Relaxed point defects in Lu2Mo4O15 (P21/c)

Each is one defect in a periodic cell, named by the atoms that it adds and removes. Nearby atoms may have rearranged, and its site needn't be the most stable one. Unless it was free, the lattice is the bulk crystal's, which may come from another functional.

One interstitial P atom (Lu8Mo16O60P, charge -3), loosely relaxed in r2SCAN:
85
Lattice="-4.0483 0 -10.1052 6.7438 -9.4864 -0.008 -6.7438 -9.4864 0.008" pbc="T T T"
Mo -6.978 -7.078 -10.018
Mo -0.076 -7.036 -9.997
O -3.983 -0.113 -10.033
O -2.336 -12.997 -9.355
O -2.607 -3.523 -9.425
P -4.355 -10.843 -9.098
O -1.089 -15.43 -8.997
O -0.116 -11.176 -9
O -6.178 -8.235 -8.961
O 0.751 -8.236 -8.951
O -1.041 -5.928 -9.047
O -7.316 -11.196 -8.895
O -3.741 -6.8 -8.747
O -3.662 -16.339 -8.598
Mo -3.641 -18.084 -8.476
Mo -3.605 -8.642 -8.542
O -1.844 -8.864 -8.25
O -8.724 -8.946 -8.14
O -4.959 -14.032 -7.964
O -5.015 -4.428 -8.035
Lu -2.799 -5.119 -7.915
Lu -2.707 -14.475 -7.803
Lu -6.53 -9.744 -7.382
Lu -0.034 -9.684 -7.352
O 2.245 -9.218 -7.092
O -4.465 -8.913 -6.982
O -0.744 -13.669 -6.87
O -0.757 -4.245 -6.907
Mo -5.826 -13.371 -6.597
Mo 0.942 -13.286 -6.624
O -5.74 -11.641 -6.459
O 0.974 -11.553 -6.486
O -3.372 -3.457 -6.288
O -3.352 -12.97 -6.23
O -8.251 -10.711 -6.093
O -1.581 -10.67 -6.069
O -2.541 -15.826 -6.026
O -2.556 -6.33 -6.05
O -7.049 -8.094 -5.874
O -0.269 -8.038 -5.889
Mo -2.491 -2.343 -5.195
Mo -2.524 -11.82 -5.147
O -5.395 -4.759 -5.06
Mo -1.51 -7.221 -4.953
O 1.347 -4.779 -5.015
Mo -1.474 -16.704 -4.918
O 3.104 -10.941 -4.207
O -1.461 -12.743 -4.1
O -3.707 -10.994 -4.134
O -1.445 -3.257 -4.097
O -2.469 -8.357 -4.032
O 4.309 -8.33 -3.982
O -0.642 -15.543 -3.83
O -0.697 -6.084 -3.847
O -4.991 -7.404 -3.55
O 1.78 -7.393 -3.594
Mo -5.02 -5.669 -3.465
Mo 1.778 -5.669 -3.436
O -3.341 -5.255 -3.231
O -3.305 -14.721 -3.136
O -6.284 -9.712 -2.951
O 0.543 -9.726 -2.849
Lu -4.003 -9.292 -2.716
Lu 2.647 -9.312 -2.73
Lu -1.335 -4.573 -2.292
Lu -1.291 -13.908 -2.202
O 0.928 -14.504 -2.06
O 0.893 -5.052 -2.058
O 4.733 -10 -1.797
O -2.17 -9.849 -1.665
O -0.443 -12.039 -1.641
O -0.361 -2.673 -1.585
Mo -0.34 -0.93 -1.571
Mo -0.447 -10.239 -1.39
O -4.758 -10.863 -1.243
O 2.158 -10.828 -1.15
O 2.986 -7.835 -1.097
O -2.847 -3.579 -1.051
O -4.109 -7.894 -0.958
O -2.91 -13.103 -0.907
O -1.774 -6.223 -0.929
O -1.556 -15.62 -0.78
O 0.224 -8.693 -0.431
Mo -4.051 -12.043 -0.088
Mo 2.904 -12.003 -0.075

One interstitial P atom (Lu8Mo16O60P, charge -1), loosely relaxed in r2SCAN:
85
Lattice="-4.0483 0 -10.1052 6.7438 -9.4864 -0.008 -6.7438 -9.4864 0.008" pbc="T T T"
Mo -6.949 -7.027 -10.009
Mo -0.132 -7.034 -10.014
O -2.352 -12.739 -9.263
O -2.26 -3.305 -9.257
O -0.062 -11.012 -9.171
O -6.832 -10.99 -9.132
O -1.128 -15.379 -9.046
O -6.088 -8.164 -8.95
O -1.042 -5.9 -9.048
O 0.678 -8.196 -8.926
O -3.507 -6.893 -8.801
P -5.291 -3.941 -8.75
O -3.682 -16.291 -8.63
Mo -3.609 -8.602 -8.571
Mo -3.658 -18.028 -8.543
O -1.952 -9.06 -8.288
O -8.718 -8.922 -8.281
O -4.96 -13.926 -8.036
Lu -2.704 -14.385 -7.807
Lu -2.689 -4.97 -7.812
O -4.925 -5.182 -7.619
Lu -6.73 -9.653 -7.343
Lu 0.021 -9.719 -7.31
O 2.266 -9.204 -7.158
O -4.493 -9.13 -7.152
O -0.706 -4.204 -6.879
O -0.936 -13.533 -6.714
Mo -5.774 -13.279 -6.629
Mo 0.815 -13.173 -6.649
O -5.786 -11.537 -6.565
O 0.878 -11.454 -6.263
O -3.364 -3.387 -6.314
O -3.471 -12.918 -6.227
O -2.656 -15.81 -6.084
O -8.325 -10.62 -6.106
O -1.663 -10.622 -6.113
O -2.519 -6.363 -6.093
O -0.271 -8.059 -5.894
O -7.089 -7.999 -5.947
Mo -2.564 -11.784 -5.172
Mo -2.539 -2.279 -5.192
O -5.388 -4.771 -5.062
Mo -1.562 -16.661 -4.992
O 1.326 -4.717 -5.037
Mo -1.48 -7.199 -4.949
O -3.755 -10.908 -4.223
O 3.025 -10.921 -4.202
O 4.26 -8.324 -4.053
O -1.475 -3.174 -4.102
O -1.52 -12.601 -4.01
O -2.432 -8.324 -4.007
O -0.765 -15.519 -3.898
O -0.668 -6.036 -3.866
O -5.021 -7.406 -3.652
O 1.718 -7.376 -3.565
Mo -4.967 -5.653 -3.549
Mo 1.722 -5.635 -3.463
O -3.273 -5.297 -3.254
O -3.35 -14.728 -3.18
O -6.299 -9.738 -3.005
O 0.448 -9.731 -2.994
Lu -4.068 -9.242 -2.804
Lu 2.689 -9.249 -2.797
Lu -1.305 -14.016 -2.309
Lu -1.371 -4.509 -2.312
O 0.902 -14.497 -2.168
O 0.873 -5.001 -2.071
O -2.077 -10.04 -1.877
O 4.685 -9.967 -1.875
Mo -0.393 -10.407 -1.617
Mo -0.382 -0.886 -1.612
O -0.322 -12.139 -1.525
O -0.385 -2.624 -1.539
O 3.737 -12.959 -1.207
O -4.721 -10.769 -1.214
O 2.016 -10.697 -1.168
O -2.871 -13.013 -1.069
O -3.96 -7.894 -1.02
O 2.836 -7.879 -1.02
O -1.63 -15.668 -0.865
O -1.714 -6.165 -0.871
Mo -3.826 -11.888 -0.13
Mo 2.873 -11.877 -0.138
O -6.731 -9.457 -0.021
O -0.043 -9.533 -0.005

One interstitial P atom (Lu8Mo16O60P, charge +1), loosely relaxed in r2SCAN:
85
Lattice="-4.0483 0 -10.1052 6.7438 -9.4864 -0.008 -6.7438 -9.4864 0.008" pbc="T T T"
O -4.029 -9.569 -10.062
Mo -6.92 -7.069 -9.965
Mo -0.244 -6.991 -10.032
P -4.354 -2.792 -9.999
O -2.787 -3.213 -9.47
O -2.405 -12.834 -9.303
O -1.226 -5.777 -9.201
O -0.229 -11.039 -9.118
O -1.101 -15.445 -8.987
O -6.955 -11.225 -8.966
O -6.09 -8.286 -8.941
O 0.54 -8.09 -8.883
Mo -3.646 -17.988 -8.57
O -3.711 -6.871 -8.618
O -3.708 -16.258 -8.477
Mo -3.696 -8.607 -8.491
O -8.719 -8.951 -8.312
O -2.023 -8.973 -8.196
O -4.946 -13.887 -8.037
O -4.973 -4.616 -7.893
Lu -2.702 -14.414 -7.782
Lu -2.742 -5.038 -7.778
Lu -0.016 -9.706 -7.355
Lu -6.757 -9.675 -7.276
O 2.222 -9.294 -7.289
O -4.536 -9.214 -7.081
O -0.75 -4.189 -6.988
O -0.741 -13.726 -6.816
Mo -5.815 -13.295 -6.648
Mo 0.936 -13.341 -6.563
O 0.983 -11.606 -6.625
O -5.793 -11.562 -6.505
O -3.353 -3.444 -6.275
O -3.376 -12.911 -6.227
O -1.561 -10.659 -6.058
O -8.342 -10.645 -6.057
O -2.578 -6.357 -6.079
O -2.611 -15.79 -5.988
O -7.088 -8.013 -5.904
O -0.266 -8.038 -5.93
Mo -2.55 -2.307 -5.151
Mo -2.53 -11.784 -5.131
O 1.313 -4.742 -5.081
Mo -1.49 -7.221 -4.984
Mo -1.522 -16.657 -4.917
O 1.364 -14.125 -4.924
O -3.716 -10.933 -4.151
O 2.979 -10.937 -4.224
O -2.427 -8.36 -4.053
O -1.476 -12.675 -4.038
O 4.322 -8.316 -3.951
O -1.517 -3.188 -4.023
O -0.654 -15.504 -3.858
O -0.691 -6.069 -3.889
O -5.045 -7.423 -3.616
O 1.75 -7.398 -3.644
Mo 1.751 -5.665 -3.509
Mo -5.027 -5.692 -3.415
O -3.326 -14.741 -3.2
O -3.34 -5.344 -3.148
O 0.437 -9.715 -2.984
O -6.196 -9.799 -2.848
Lu 2.662 -9.273 -2.809
Lu -4.002 -9.221 -2.788
Lu -1.311 -14.032 -2.287
Lu -1.378 -4.636 -2.321
O 0.89 -5.092 -2.099
O 0.893 -14.582 -2.002
O 4.633 -10.128 -1.804
O -2.04 -9.949 -1.807
Mo -0.371 -10.393 -1.587
O -0.4 -12.136 -1.528
O -0.235 -2.793 -1.547
Mo -0.424 -0.829 -1.498
O 1.992 -10.809 -1.254
O -4.531 -10.736 -1.137
O -2.939 -13.068 -1.013
O -3.938 -7.862 -1.017
O 2.8 -7.928 -1.033
O -2.882 -3.537 -1.042
O -1.707 -15.666 -0.865
O -1.669 -6.199 -0.8
O 0 -18.502 -0.206
Mo -3.876 -11.953 -0.095
Mo 2.815 -11.939 -0.145

One interstitial P atom (Lu8Mo16O60P, charge +3, atomic moments summing to 1.8 μB), loosely relaxed in r2SCAN:
85
Lattice="-4.0483 0 -10.1052 6.7438 -9.4864 -0.008 -6.7438 -9.4864 0.008" pbc="T T T"
O -3.978 -9.575 -10.076
Mo -6.92 -7.166 -9.974
Mo -0.205 -7.098 -9.969
O -2.697 -13.273 -9.734
O -2.383 -3.328 -9.223
O -7.024 -10.964 -9.094
O -1.147 -5.949 -9.052
O -0.071 -11.113 -9.035
O -7.878 -6.091 -9.005
O -6.005 -8.293 -8.919
O 0.628 -8.219 -8.858
Mo -3.669 -18.032 -8.462
O -3.711 -6.845 -8.498
O -3.734 -16.297 -8.441
Mo -3.679 -8.576 -8.424
O -2.005 -8.968 -8.158
O -8.724 -8.896 -8.192
O -4.874 -4.319 -8.165
O -4.96 -13.917 -8.014
Lu -2.691 -14.414 -7.874
Lu -2.68 -4.982 -7.761
Lu -6.767 -9.678 -7.257
Lu 0.009 -9.667 -7.22
O -0.655 -13.653 -7.072
O 2.254 -9.26 -7.106
O -4.501 -9.186 -7.022
O -0.74 -4.196 -6.873
Mo 1.012 -13.294 -6.754
Mo -5.801 -13.288 -6.635
O -5.762 -11.55 -6.577
O 0.999 -11.575 -6.524
O -3.269 -12.916 -6.26
O -3.408 -3.497 -6.137
O -1.611 -1.195 -6.054
O -2.369 -15.657 -5.962
O -1.549 -10.633 -5.973
O -2.522 -6.391 -6.024
O -0.228 -8.051 -5.778
O -7.012 -8.013 -5.787
O -5.385 -5.028 -5.275
Mo -2.495 -11.811 -5.101
Mo -2.587 -2.279 -5.097
O -5.36 -14.182 -5.043
Mo -1.469 -7.198 -4.88
Mo -1.398 -16.569 -4.847
O -3.741 -10.996 -4.155
O 2.964 -10.845 -4.189
O -1.428 -12.659 -3.962
O -2.433 -17.659 -3.948
O -2.405 -8.314 -3.891
O -1.56 -3.08 -3.9
O -0.693 -5.974 -3.832
O -0.501 -15.475 -3.653
O -4.97 -7.392 -3.591
Mo -5.039 -5.681 -3.628
O 1.685 -7.259 -3.45
Mo 1.709 -5.514 -3.426
O -3.389 -5.266 -3.372
O -3.35 -14.639 -3.133
O -6.389 -9.717 -3.036
O 0.48 -9.687 -2.799
Lu -4.01 -9.315 -2.804
Lu 2.711 -9.112 -2.835
Lu -1.432 -4.596 -2.265
Lu -1.411 -14.012 -2.201
O 1.115 -14.06 -2.114
O 0.823 -4.76 -2.105
O -2.042 -10.219 -1.79
O 4.542 -10.028 -1.707
Mo -0.193 -0.892 -1.565
Mo -0.356 -10.435 -1.492
O -0.082 -12.274 -1.365
O 2.048 -11.326 -1.271
O -4.927 -10.882 -1.265
O 3.272 -13.248 -1.18
P 1.617 -12.91 -1.059
O -0.991 -2.638 -1.142
O -3.909 -8.063 -0.992
O -1.72 -15.731 -0.852
O -2.891 -12.987 -0.947
O 2.758 -8.027 -0.916
O -1.75 -6.224 -0.847
Mo 3.955 -11.484 -0.596
Mo -3.955 -11.915 -0.075
O -0.002 -18.86 -0.013

One interstitial P atom (Lu8Mo16O60P, charge +5), loosely relaxed in r2SCAN:
85
Lattice="-4.0483 0 -10.1052 6.7438 -9.4864 -0.008 -6.7438 -9.4864 0.008" pbc="T T T"
O -4 -9.436 -10.056
O 2.606 -9.51 -10.039
Mo -0.194 -6.979 -10.022
O -2.451 -3.321 -9.36
O -2.148 -12.85 -9.25
Mo -7.792 -7.819 -9.316
O -1.367 -5.962 -9.249
O -6.895 -11.191 -9.07
O -0.168 -10.779 -9.048
O -6.228 -8.517 -8.968
P -5.534 -5.697 -9.031
O -2.944 -16.387 -8.848
O 0.929 -7.849 -8.738
O -7.003 -6.072 -8.659
Mo -4 -17.935 -8.626
O -8.731 -9.135 -8.493
Mo -3.822 -8.56 -8.519
O -4.415 -6.686 -8.464
O -2.125 -8.55 -8.222
O -5.113 -4.445 -8.192
O -4.843 -14.198 -8.025
Lu -2.623 -14.361 -7.759
Lu -2.663 -4.892 -7.834
Lu -6.724 -10.032 -7.189
Lu -0.139 -9.634 -7.201
O -4.464 -9.469 -7.225
O 2.397 -9.246 -7.172
O -0.704 -4.338 -7.055
O -0.618 -13.591 -6.826
Mo -5.763 -13.53 -6.678
O -5.726 -11.797 -6.463
Mo 0.999 -13.125 -6.442
O -3.586 -3.422 -6.431
O 0.873 -11.425 -6.275
O -2.459 -15.865 -6.151
O -3.387 -13.043 -6.195
O -1.765 -10.625 -6.233
O -2.657 -6.274 -6.113
O -1.696 -1.241 -6.11
O -7.029 -8.159 -6.031
O -0.288 -7.896 -5.952
Mo -2.611 -11.777 -5.191
O 1.259 -5.016 -5.161
Mo -2.648 -2.388 -5.208
Mo -1.42 -16.733 -5.023
Mo -1.579 -7.153 -5
O 1.295 -13.951 -4.885
O -3.806 -10.975 -4.199
O 2.996 -11.036 -4.164
O -2.493 -8.395 -4.189
O -1.576 -3.345 -4.239
O -2.415 -17.813 -4.079
O -1.46 -12.554 -4.129
O -0.59 -15.533 -3.962
O -0.844 -6.1 -3.786
Mo 1.77 -5.714 -3.489
O 1.734 -7.448 -3.401
O -4.941 -7.343 -3.442
O -3.299 -14.759 -3.316
Mo -5.076 -5.619 -3.327
O -6.244 -9.652 -3.086
O 0.472 -9.803 -3.045
O -3.438 -5.132 -3.021
Lu -3.982 -9.277 -2.837
Lu 2.76 -9.311 -2.817
Lu -1.396 -13.956 -2.399
Lu -1.337 -4.5 -2.303
O 0.928 -5.002 -2.155
O 0.782 -14.599 -1.934
O 4.799 -10.001 -1.898
O -0.221 -2.624 -1.873
O -2.011 -9.945 -1.843
Mo -0.258 -0.909 -1.724
O -0.37 -12.123 -1.589
Mo -0.338 -10.397 -1.635
O -3.014 -12.957 -1.185
O 1.994 -10.725 -1.167
O -4.771 -10.616 -1.134
O -2.731 -3.283 -1.017
O -1.816 -15.558 -0.901
O 3 -8.086 -0.925
O -3.928 -7.903 -0.901
O -1.31 -5.592 -0.386
Mo -3.941 -11.906 -0.151
Mo 2.945 -11.784 -0.082

One interstitial P atom (Lu8Mo16O60P, charge -2, atomic moments summing to 0.7 μB), loosely relaxed in r2SCAN:
85
Lattice="-4.0483 0 -10.1052 6.7438 -9.4864 -0.008 -6.7438 -9.4864 0.008" pbc="T T T"
O -3.991 -9.597 -10.038
Mo -6.855 -7.053 -9.981
Mo -0.216 -7.086 -10.029
O -2.586 -12.988 -9.435
O -2.397 -3.524 -9.378
P -4.298 -1.278 -9.161
O -6.958 -11.15 -8.988
O 0.591 -8.229 -8.951
O -1.097 -5.954 -9.024
O -7.803 -5.936 -9.025
O -0.534 -11.18 -8.929
O -6.021 -8.251 -8.938
O -3.746 -16.258 -8.707
O -3.686 -6.86 -8.611
Mo -3.62 -18.053 -8.454
Mo -3.65 -8.602 -8.482
O -1.983 -8.939 -8.16
O -8.627 -8.788 -8.152
O -5.004 -13.906 -8.038
O -4.964 -4.519 -8.021
Lu -2.773 -14.537 -7.885
Lu -2.711 -5.008 -7.82
Lu 0.163 -9.72 -7.375
Lu -6.772 -9.686 -7.322
O -4.503 -9.225 -7.088
O -0.742 -13.682 -6.937
O 2.267 -8.892 -6.93
O -0.752 -4.188 -6.9
Mo -5.814 -13.293 -6.625
Mo 0.938 -13.341 -6.649
O -5.781 -11.559 -6.483
O 1.035 -11.606 -6.537
O -3.368 -12.935 -6.283
O -3.374 -3.489 -6.266
O -2.536 -15.805 -6.057
O -1.509 -10.7 -6.094
O -1.599 -1.189 -6.082
O -2.559 -6.35 -6.041
O -0.314 -8.09 -5.888
O -7.004 -8.043 -5.861
Mo -2.497 -11.817 -5.187
Mo -2.538 -2.35 -5.17
O -5.417 -4.771 -5.053
O 1.339 -4.77 -5.081
Mo -1.504 -16.7 -4.948
Mo -1.495 -7.222 -4.931
O 3.03 -11.009 -4.159
O -3.657 -10.935 -4.2
O -1.455 -12.73 -4.09
O -1.471 -3.277 -4.133
O 4.27 -8.35 -4.044
O -2.453 -8.334 -3.985
O -0.699 -15.56 -3.84
O -0.665 -6.065 -3.843
O -4.976 -7.377 -3.58
O 1.746 -7.404 -3.565
Mo -4.994 -5.651 -3.457
Mo 1.721 -5.669 -3.481
O -3.349 -14.735 -3.22
O -3.33 -5.22 -3.173
O 0.451 -9.713 -2.967
O -6.233 -9.678 -2.855
Lu 2.722 -9.3 -2.758
Lu -4.087 -9.297 -2.735
Lu -1.35 -14.045 -2.284
Lu -1.325 -4.49 -2.249
O 0.885 -14.515 -2.079
O 0.904 -5.035 -2.073
O -2.028 -9.982 -1.793
O 4.604 -9.914 -1.738
O -0.425 -2.602 -1.723
O -0.379 -12.146 -1.577
Mo -0.358 -10.405 -1.577
Mo -0.439 -0.838 -1.468
O 1.993 -10.858 -1.261
O -4.624 -10.849 -1.197
O -3.822 -7.865 -1.052
O -2.865 -13.065 -1.013
O 2.686 -7.927 -0.982
O -1.749 -15.717 -0.921
O -2.895 -3.602 -0.935
O -1.605 -6.164 -0.803
O 0.197 -18.328 -0.312
Mo -3.897 -12.003 -0.075
Mo 2.714 -12.031 -0.114

One interstitial P atom (Lu8Mo16O60P, atomic moments summing to 0.9 μB), loosely relaxed in r2SCAN:
85
Lattice="-4.0483 0 -10.1052 6.7438 -9.4864 -0.008 -6.7438 -9.4864 0.008" pbc="T T T"
O -4.057 -9.537 -10.063
Mo -6.899 -7.03 -9.951
Mo -0.229 -6.992 -10.031
P -4.281 -2.7 -9.975
O -2.763 -3.155 -9.492
O -2.414 -12.839 -9.282
O -1.201 -5.781 -9.198
O -0.23 -11.075 -9.087
O -1.134 -15.419 -9.005
O -6.856 -11.077 -8.998
O -6.063 -8.206 -8.894
O 0.527 -8.095 -8.868
Mo -3.643 -17.989 -8.606
O -3.665 -6.85 -8.632
Mo -3.689 -8.586 -8.493
O -3.743 -16.262 -8.441
O -8.71 -8.91 -8.333
O -2.021 -8.989 -8.218
O -4.952 -13.862 -8.041
O -4.984 -4.627 -7.886
Lu -2.72 -14.426 -7.772
Lu -2.729 -4.967 -7.835
Lu -0.01 -9.721 -7.352
O 2.227 -9.36 -7.356
Lu -6.75 -9.674 -7.291
O -4.523 -9.186 -7.076
O -0.752 -4.153 -6.989
O -0.757 -13.746 -6.814
Mo 0.92 -13.363 -6.555
Mo -5.816 -13.281 -6.642
O 0.963 -11.626 -6.579
O -5.783 -11.552 -6.467
O -3.353 -3.434 -6.277
O -3.386 -12.941 -6.201
O -1.583 -10.676 -6.082
O -8.347 -10.634 -6.07
O -2.565 -6.329 -6.114
O -2.614 -15.799 -5.978
O -0.316 -8.083 -5.904
O -7.092 -8.003 -5.898
Mo -2.54 -2.306 -5.158
Mo -2.519 -11.805 -5.127
O 1.296 -4.789 -5.105
Mo -1.539 -7.228 -4.983
Mo -1.526 -16.663 -4.903
O 1.363 -14.177 -4.942
O 2.992 -10.953 -4.209
O -1.431 -12.678 -4.05
O -3.692 -10.962 -4.136
O -1.495 -3.199 -4.053
O -2.503 -8.342 -4.045
O 4.323 -8.333 -3.944
O -0.719 -6.092 -3.886
O -0.653 -15.515 -3.843
O 1.737 -7.45 -3.648
O -5.06 -7.434 -3.522
Mo 1.748 -5.713 -3.534
Mo -5.03 -5.702 -3.394
O -3.32 -14.809 -3.253
O -3.339 -5.341 -3.153
O -6.218 -9.813 -2.962
O 0.432 -9.751 -2.958
Lu 2.692 -9.306 -2.775
Lu -4.053 -9.3 -2.715
Lu -1.331 -14.026 -2.283
Lu -1.369 -4.614 -2.32
O 0.895 -5.124 -2.129
O 0.899 -14.556 -1.995
O 4.677 -10.153 -1.775
O -2.071 -10.054 -1.79
Mo -0.38 -10.423 -1.562
O -0.359 -12.163 -1.49
O -0.268 -2.804 -1.529
Mo -0.347 -0.82 -1.517
O -2.972 -13.036 -1.2
O 1.991 -10.795 -1.209
O -4.779 -10.686 -1.084
O -3.868 -7.861 -1.009
O 2.811 -7.918 -1.04
O -2.918 -3.559 -1.047
O -1.683 -15.664 -0.852
O -1.645 -6.149 -0.772
O -0.01 -18.402 -0.257
Mo 2.815 -11.953 -0.125
Mo -3.759 -11.896 -0.133

One interstitial P atom (Lu8Mo16O60P, charge +2, atomic moments summing to 0.9 μB), loosely relaxed in r2SCAN:
85
Lattice="-4.0483 0 -10.1052 6.7438 -9.4864 -0.008 -6.7438 -9.4864 0.008" pbc="T T T"
O -3.98 -9.552 -10.087
O -4.023 -18.924 -9.988
Mo -6.941 -7.194 -9.979
Mo -0.198 -7.076 -9.982
O -2.64 -13.224 -9.754
O -2.376 -3.339 -9.204
O -0.026 -11.088 -9.065
O -7.034 -10.95 -9.075
O -1.145 -5.933 -9.06
O -7.872 -6.079 -9.026
O -6.014 -8.296 -8.91
O 0.607 -8.198 -8.86
O -3.727 -16.277 -8.485
O -3.71 -6.849 -8.515
Mo -3.656 -18.021 -8.42
Mo -3.68 -8.582 -8.436
O -2.008 -8.975 -8.17
O -4.865 -4.336 -8.168
O -8.702 -8.856 -8.111
O -4.96 -13.911 -8.022
Lu -2.69 -14.404 -7.91
Lu -2.676 -4.994 -7.759
Lu -6.772 -9.67 -7.241
Lu 0.012 -9.67 -7.239
O -0.661 -13.633 -7.104
O 2.232 -9.215 -7.06
O -4.5 -9.197 -7.032
O -0.73 -4.211 -6.859
Mo 1.006 -13.292 -6.771
Mo -5.793 -13.294 -6.629
O -5.765 -11.557 -6.569
O 1.01 -11.574 -6.54
O -3.281 -12.923 -6.265
O -3.395 -3.509 -6.146
O -2.333 -15.634 -5.986
O -1.559 -10.649 -5.996
O -2.552 -6.405 -6.027
O -1.598 -1.211 -6.041
O -0.291 -8.1 -5.759
O -6.992 -8 -5.771
O -5.411 -4.999 -5.278
Mo -2.513 -11.807 -5.108
Mo -2.581 -2.298 -5.095
O -5.361 -14.18 -5.03
Mo -1.525 -7.231 -4.864
Mo -1.395 -16.558 -4.847
O -3.76 -10.988 -4.171
O 2.945 -10.87 -4.224
O -2.473 -17.642 -4.007
O -1.447 -12.652 -3.965
O -2.495 -8.32 -3.882
O -1.568 -3.098 -3.884
O -0.714 -6.016 -3.833
O -0.514 -15.456 -3.642
O -4.998 -7.356 -3.572
Mo -5.045 -5.649 -3.626
O 1.695 -7.282 -3.492
Mo 1.725 -5.544 -3.427
O -3.385 -5.263 -3.404
O -3.335 -14.663 -3.123
O -6.428 -9.617 -2.892
O 0.461 -9.674 -2.825
Lu -4.17 -9.343 -2.786
Lu 2.716 -9.152 -2.842
Lu -1.438 -4.631 -2.257
Lu -1.392 -13.988 -2.19
O 1.157 -14.015 -2.117
O 0.831 -4.841 -2.093
O -2.057 -10.222 -1.794
O 4.523 -9.977 -1.84
Mo -0.37 -10.419 -1.509
O -0.059 -12.234 -1.38
Mo -0.273 -0.976 -1.446
O 2.111 -11.285 -1.309
O 3.34 -13.227 -1.21
O -4.923 -10.922 -1.243
P 1.716 -12.857 -1.071
O -0.9 -2.783 -1.109
O -3.949 -8.096 -0.969
O -2.87 -12.987 -0.931
O 2.769 -7.983 -0.949
O -1.767 -6.286 -0.877
O -1.694 -15.701 -0.838
Mo 4.087 -11.433 -0.63
Mo -3.949 -11.922 -0.058

One interstitial P atom (Lu8Mo16O60P, charge +4, atomic moments summing to 0.9 μB), loosely relaxed in r2SCAN:
85
Lattice="-4.0483 0 -10.1052 6.7438 -9.4864 -0.008 -6.7438 -9.4864 0.008" pbc="T T T"
O -4 -9.58 -10.088
Mo -6.958 -7.186 -9.985
Mo -0.171 -7.147 -9.968
O -2.678 -13.259 -9.738
O -2.376 -3.403 -9.247
O -0.088 -11.134 -9.057
O -7.129 -10.949 -9.139
O -7.922 -6.115 -9.014
O -1.123 -6.035 -9.026
O -6.043 -8.307 -8.928
O 0.714 -8.3 -8.889
O -3.721 -6.863 -8.507
Mo -3.753 -17.982 -8.388
Mo -3.68 -8.592 -8.434
O -3.766 -16.264 -8.294
O -1.998 -8.977 -8.175
O -8.818 -8.915 -8.212
O -4.848 -4.324 -8.174
O -4.941 -13.904 -8.016
Lu -2.664 -14.371 -7.855
Lu -2.668 -5.022 -7.745
Lu -6.794 -9.68 -7.269
Lu -0.021 -9.672 -7.194
O -0.628 -13.641 -7.089
O -4.513 -9.198 -7.04
O 2.237 -9.208 -7.007
O -0.725 -4.229 -6.879
Mo 1.038 -13.284 -6.769
Mo -5.795 -13.286 -6.642
O 1.025 -11.559 -6.57
O -5.783 -11.546 -6.624
O -3.26 -12.891 -6.253
O -3.386 -3.509 -6.131
O -2.535 -6.416 -6.012
O -1.618 -1.197 -6.047
O -2.341 -15.621 -5.935
O -1.554 -10.613 -5.936
O -7.025 -8.017 -5.802
O -0.22 -8.038 -5.786
O -5.376 -5.004 -5.275
Mo -2.511 -11.793 -5.076
Mo -2.581 -2.286 -5.083
O -5.34 -14.142 -5.028
Mo -1.458 -7.196 -4.874
Mo -1.382 -16.562 -4.839
O -3.78 -10.987 -4.151
O 2.957 -10.851 -4.194
O -2.427 -17.651 -3.947
O -1.452 -12.641 -3.93
O -2.374 -8.314 -3.867
O -1.555 -3.054 -3.859
O -0.682 -5.955 -3.847
O -0.471 -15.479 -3.636
O -4.933 -7.379 -3.637
Mo -5.016 -5.667 -3.641
O 1.681 -7.255 -3.483
Mo 1.728 -5.508 -3.431
O -3.368 -5.247 -3.377
O -3.33 -14.66 -3.121
O -6.433 -9.567 -2.946
Lu 2.682 -9.103 -2.884
O 0.451 -9.686 -2.8
Lu -4.003 -9.285 -2.829
Lu -1.405 -4.615 -2.264
Lu -1.39 -14.02 -2.202
O 1.144 -14.042 -2.117
O 0.845 -4.771 -2.099
O -2.091 -10.237 -1.79
O 4.619 -10.037 -1.744
Mo -0.396 -10.433 -1.501
Mo -0.203 -0.845 -1.516
O -0.066 -12.257 -1.364
O 2.097 -11.331 -1.292
O -5.068 -10.983 -1.332
O 3.315 -13.252 -1.158
P 1.63 -12.901 -1.062
O -0.908 -2.604 -1.11
O -3.955 -8.107 -0.982
O -2.891 -13.002 -0.945
O 2.817 -8.075 -0.937
O -1.793 -6.251 -0.871
O -1.709 -15.741 -0.829
Mo 3.98 -11.505 -0.605
O 0.015 -18.769 -0.105
Mo -3.997 -11.958 -0.108
